Relaxed surfaces of CsY21B28Cl14 (P-3)

Miller indices refer to the conventional cell with roughly a = 8.9 Å, c = 17.0 Å. A slab's termination, or an adsorbate's site, needn't be the most stable one. Unless it was free, the lattice is the bulk crystal's, which may come from another functional.

A (4-3-11) slab (140 B, 70 Cl, 5 Cs and 105 Y atoms), relaxed in r2SCAN+rVV10 with the first 123 atoms held:
320
Lattice="19.1048 0 0 -4.3211 28.8184 0 0 0 27.0609" pbc="T T F"
B 14.8 13.01 11.533
Y 7.009 22.601 11.53
Y 11.393 10.354 11.562
B 3.605 19.953 11.555
Cl 8.832 9.47 11.694
B 16.589 16.493 11.739
Y 1.007 19.085 11.696
B 4.531 21.676 11.653
Cl 12.287 28.699 11.699
B -1.59 18.216 11.838
Y 9.726 27.815 11.83
Y 14.111 15.568 11.863
B 6.32 25.159 11.86
Cl 0.226 5.083 12.006
Cl 11.536 14.686 12.007
B 0.199 21.7 12.044
Y 3.722 24.292 12.002
B 7.247 26.884 11.958
Y 16.764 4.204 12.137
B 1.128 23.423 12.143
B 13.352 1.551 12.167
Y -2.272 20.767 12.168
Y 10.759 0.681 12.308
B 14.283 3.273 12.266
Cl 2.94 10.291 12.307
Cl 14.247 19.886 12.307
B 2.913 26.906 12.35
B 3.841 28.632 12.449
B 16.069 6.758 12.472
Y 0.375 9.412 12.45
Y 0.433 25.977 12.47
Y 13.475 5.888 12.613
B 16.999 8.482 12.57
Cl 5.662 15.493 12.619
Cl -2.135 25.093 12.612
B 9.951 3.295 12.656
Y 7.473 2.372 12.781
B 10.88 5.019 12.754
B -0.32 11.965 12.779
Y 3.087 14.612 12.752
Cs 12.672 22.901 12.766
Cl 4.898 1.491 12.914
Y 16.19 11.096 12.92
B 0.608 13.689 12.877
Cl 8.373 20.71 12.92
B 12.666 8.503 12.962
Y 10.185 7.573 13.083
B 13.595 10.227 13.061
B 2.398 17.171 13.084
Y 5.806 19.825 13.062
Cl 7.619 6.694 13.226
Y -0.199 16.303 13.225
B 3.325 18.896 13.183
Cl 11.096 25.917 13.226
B 15.381 13.711 13.267
Y 12.9 12.78 13.396
B 16.313 15.433 13.366
B 5.11 22.38 13.39
Y 8.511 25.036 13.365
Cl 18.128 2.298 13.526
Cl 10.334 11.901 13.527
Y 2.516 21.511 13.531
B 6.04 24.102 13.489
B -1.008 18.918 13.574
Y 15.554 1.416 13.67
Y 15.617 17.988 13.702
B -0.081 20.643 13.673
B 7.829 27.587 13.695
B 13.076 0.492 13.794
Cl 1.727 7.514 13.839
Cl 13.056 17.104 13.834
Y 5.231 26.718 13.837
B 1.708 24.126 13.88
B 14.865 3.975 14
Y -0.833 6.63 13.971
Y -0.77 23.202 14.003
B 2.634 25.85 13.978
Y 12.267 3.107 14.142
B 15.792 5.7 14.099
Cl 4.45 12.717 14.146
Cl -3.344 22.32 14.147
B 8.744 0.516 14.185
B 9.673 2.239 14.283
B 17.576 9.185 14.307
Y 1.883 11.838 14.277
Y 1.952 28.401 14.308
Y 14.983 8.315 14.448
B -0.598 10.907 14.406
Cl 7.164 17.924 14.447
Cl -0.634 27.52 14.447
B 11.458 5.722 14.49
Y 8.978 4.793 14.611
B 12.386 7.447 14.589
B 1.188 14.391 14.612
Y 4.599 17.045 14.59
B 2.118 16.115 14.711
Cl 6.41 3.909 14.753
B 14.175 10.929 14.796
Y -1.406 13.522 14.753
Cl 9.886 23.127 14.759
Cs 2.112 1.717 14.907
Y 11.697 10.006 14.922
B 15.104 12.653 14.895
B 3.904 19.599 14.919
Y 7.311 22.246 14.892
B 4.832 21.323 15.017
Cl 9.122 9.125 15.054
B -2.215 16.137 15.103
Y 1.309 18.73 15.06
Cl 12.597 28.343 15.061
Y 14.409 15.206 15.223
B -1.285 17.86 15.201
B 6.622 24.805 15.225
Y 10.03 27.459 15.203
B 7.549 26.53 15.323
Cl 0.537 4.732 15.366
Cl 11.843 14.328 15.366
B 0.5 21.345 15.407
Y 4.024 23.937 15.365
B 13.655 1.195 15.53
Y 17.056 3.851 15.505
Y -1.98 20.414 15.537
B 1.432 23.067 15.506
Cl 9.876 9.06 7.068
Cl 12.902 13.117 7.127
Cl 15.974 0.426 7.821
Y 11.988 10.397 7.963
Cl -0.442 5.693 8.091
Y 14.72 15.341 8.185
Cl 14.244 20.176 8.303
Y 9.209 28.413 8.323
Cl 2.351 10.792 8.441
Y 0.847 19.432 8.388
Y 16.22 4.816 8.598
Y -2.312 20.903 8.561
Y 3.547 24.587 8.623
Cl -2.145 25.347 8.601
B 3.443 20.433 8.732
Cl 5.112 16.018 8.801
B 16.508 16.942 8.787
B -1.789 18.374 8.808
B 4.11 21.862 8.788
Y 0.383 26.118 8.815
Y 10.451 1.078 8.876
Cl 4.849 1.757 8.94
Y -0.197 10.007 8.922
B 6.937 27.092 8.936
B 0.037 22.103 8.999
B 6.14 25.673 8.99
B 13.102 2.025 9.148
B 0.84 23.585 9.083
Y 7.371 2.526 9.151
B 13.898 3.509 9.231
Y 13.106 6.234 9.178
Cl 7.993 21.421 9.202
Y 2.576 15.186 9.253
B 2.756 27.312 9.3
Cl 7.464 7.004 9.407
B 15.8 7.233 9.436
Cl 10.237 12.075 9.35
B 3.538 28.808 9.392
Y 10.026 7.807 9.465
B 16.601 8.717 9.526
Y 15.854 11.484 9.499
Cl 12.874 16.874 9.462
Cl 10.674 26.424 9.508
B 9.772 3.714 9.593
Y 5.695 20.238 9.612
B 10.558 5.225 9.701
B -0.578 12.415 9.725
Cl 17.731 2.92 9.847
B 12.375 8.892 9.843
B 0.241 13.889 9.846
Y 12.76 13.083 9.89
Y -0.407 16.55 9.85
B 2.036 17.64 9.91
B 2.97 19.274 9.931
Cs 4.779 8.799 9.973
B 13.297 10.562 9.976
Y 8.29 25.335 10.011
B 15.087 14.066 10.129
B 4.762 22.791 10.088
Y 15.348 1.744 10.226
Cl 1.365 8.07 10.168
B 16.071 15.85 10.173
Y 15.163 18.394 10.194
B 5.682 24.493 10.172
B -1.297 19.287 10.304
Y 2.194 21.868 10.321
B -0.356 20.977 10.365
Cl 15.475 22.521 10.419
B 7.51 27.978 10.382
B 12.786 0.847 10.493
Y 18.035 6.95 10.534
Cl 4.113 13.226 10.483
Cs 8.236 14.892 10.584
Y -1.173 23.613 10.562
B 1.419 24.475 10.562
B 2.358 26.184 10.643
Y 4.936 27.089 10.581
B 14.543 4.348 10.675
Cl -0.891 27.685 10.691
B 15.485 6.046 10.787
B 8.451 0.87 10.874
Y 11.966 3.46 10.883
Y 1.643 12.153 10.853
Cl 6.927 18.228 10.926
Y 1.533 28.806 10.865
B 9.39 2.578 10.954
Cl 6.125 4.099 11.026
B 17.267 9.548 10.979
Y 14.639 8.688 11.133
B -0.904 11.241 11.097
Y 4.29 17.39 11.125
Y 8.584 5.173 11.222
B 11.16 6.063 11.182
B 12.101 7.8 11.258
B 0.891 14.69 11.308
Cl 9.661 23.445 11.334
Y -1.753 13.891 11.428
B 1.87 16.489 11.391
B 13.884 11.28 11.488
Y 11.113 0.311 15.629
B 14.576 2.923 15.574
Cl 14.484 19.574 15.698
B 3.165 26.534 15.675
B 16.361 6.405 15.805
B 4.143 28.333 15.751
Y 13.819 5.519 15.933
B 17.297 8.14 15.881
Y 0.789 9.012 15.857
B 10.261 2.963 15.964
Cl 3.262 10.103 16.042
Y 0.733 25.639 15.955
B 11.194 4.651 16.084
B -0.031 11.622 16.099
Cl -1.858 24.761 16.115
Y 7.679 2.076 16.233
Y 16.491 10.741 16.181
B 0.905 13.334 16.18
Y 3.481 14.225 16.174
B 12.967 8.159 16.271
B 13.907 9.861 16.384
Cl 5.915 15.327 16.386
B 2.673 16.836 16.417
Y 10.444 7.23 16.5
Y 0.096 15.931 16.487
B 3.613 18.55 16.499
Y 6.219 19.403 16.504
Cl 5.241 0.938 16.576
B 15.672 13.357 16.569
B 16.628 15.042 16.679
Cl 8.634 20.528 16.679
Y 2.838 21.154 16.736
B 5.384 22.051 16.698
Y 13.111 12.462 16.833
B 6.327 23.732 16.76
B 13.379 0.141 16.935
Cl 7.995 6.145 16.893
B -0.651 18.53 16.89
Y 8.979 24.623 16.873
B 8.068 27.172 16.89
B 0.271 20.232 16.972
B 15.155 3.649 17.085
Y 15.829 17.7 17.051
B 2.064 23.747 17.128
B 3.013 25.379 17.148
B 9.115 0.326 17.195
Y 15.729 1.113 17.16
B 16.08 5.317 17.217
Cl 10.699 11.311 17.202
Y 5.442 26.472 17.203
B 9.934 1.79 17.313
Cs 6.702 9.811 17.322
B -1.201 8.976 17.357
B 11.861 5.48 17.545
Cl 1.91 7.132 17.532
B -0.411 10.49 17.466
Y -0.677 22.787 17.47
Y 12.619 2.719 17.568
Y -0.642 6.406 17.62
B 12.649 6.974 17.642
Cl 13.466 16.58 17.556
Cl 11.25 26.124 17.568
Cl 18.22 2.21 17.693
B 1.504 14.21 17.677
B 14.553 10.693 17.831
B 2.279 15.713 17.769
Y 2.463 27.824 17.835
Y 15.353 7.967 17.887
Y 1.955 11.694 17.903
B 15.355 12.178 17.913
Cl -2.957 21.577 17.865
B 4.192 19.44 17.974
B -1.914 15.936 18.12
B -1.116 17.352 18.067
B 4.994 20.918 18.059
Y 9.543 4.204 18.151
Cl 4.546 12.394 18.17
Y -1.103 13.124 18.185
Y 4.637 16.903 18.248
B 6.82 24.654 18.247
B 0.925 21.16 18.271
B 1.59 22.591 18.324
B 7.63 26.082 18.27
Cl 0.028 26.921 18.332
Y 12.237 9.389 18.439
Y 1.482 18.435 18.439
Cl 7.162 17.666 18.48
Y 7.347 22.113 18.508
Cl 7.075 3.37 18.643
Y 14.923 14.607 18.74
Y 4.184 23.595 18.671
Cl 9.872 22.876 18.802
Cl 9.69 8.594 18.897
Y 9.439 27.671 18.868
Y 16.469 3.812 19.1
Cl 12.48 13.761 19.248
Cl 15.548 1.107 19.922
Cl -0.631 5.257 20.061
